Crystal record: Co6ZnGaSn4 (P6/mmm)

This crystal was built from Co3GaGe2 (P6/mmm; itself a constructed crystal) by replacing 50% of the Ga by Zn in an ordered pattern, then replacing Ge by Sn.

How was it computed?
The DFT code relaxed the cell in PBEsol, with the DFT code's soft PAW datasets, plane waves to 420 eV, Gaussian smearing of 0.1 eV. A copy was also relaxed with the hybrid HSE06, the machine-learned potential PET-OMat-S and r2SCAN.

Computing times, on virtual CPUs of a shared AMD EPYC server
Method | k-points | One run
PBEsol | 7×7×4 | 83 s on 1 CPU
r2SCAN | 7×7×4 | 94 s on 1 CPU
HSE06 | 7×7×4 | 79 s on 16 CPUs
HSE12s | 7×7×4 | 94 s on 16 CPUs
PET-OMat-S | n/a | under 1 s on 1 CPU
PBEsol+DMFT (w2dynamics) | 8×8×4 | not given
One run is the wall time to compute the 12-atom cell from scratch, at fixed geometry with those k-points, plus any analysis of its bands, orbitals and charges, which differs between methods. DMFT's k-points and times are for primitive cells, which can have fewer atoms, and one run covers its bands and all the iterations of its loop.

HSE06 tends to make a metal's bands too wide and its moments too large, so a GGA is often nearer to measurement. The density of states is a broadened average over interpolated bands, and can be 20% or more from the value at the Fermi level itself. Bulk Co6ZnGaSn4 was computed with parallel spins. At its relaxed geometry under PBEsol, the lower of two antiparallel starts ends within 15 meV per magnetic atom, so the true order is left open. A review of the runs doubts the formation energy from HSE06, as the reference from which the result counts may be unsound.

Where are the atoms?
The crystal is hexagonal, P6/mmm (No. 191), with a = 5.089 Å, c = 8.417 Å. Its sites are Co 3f (0, 1/2, 0), 3g (0, 1/2, 1/2); Zn 1a (0, 0, 0); Ga 1b (0, 0, 1/2); Sn 4h (1/3, 2/3, 0.250).

What does the calculation predict?
Property | PBEsol | HSE06 | PET-OMat-S | r2SCAN
Formation energy (eV/atom) | −0.072 | n/a | −0.043 | n/a
Spin moment per atom (μB) | 0.28 | 0.74 | n/a | 0.60
Volume per atom (Å³) | 15.73 | n/a | 16.46 | n/a
Bulk modulus (GPa) | 142 | n/a | 114 | n/a
Density of states within 0.4 eV of E_F (states/eV per atom) | 1.06 | 0.28 | n/a | 0.56
Shear modulus (GPa) | 52 | n/a | 37 | n/a

It has no band gap in PBEsol, and the states at the Fermi level are mainly Co d. It has none in HSE06 or HSE12s either. The hybrid HSE12s in a DFT program disagrees on the spin moment per atom, giving 0.98 μB. Dynamical mean-field theory (PBEsol+DMFT in w2dynamics; U = 7.3 eV and J = 0.88 eV on Co d) describes the paramagnet at 600 K. Such results depend on U and J. The paramagnet is a Fermi liquid. It has a mass enhancement of 1.9 and no large unscreened d moment.

What is known of its stability?
At 0 K, PBEsol finds no imaginary vibration at the zone centre.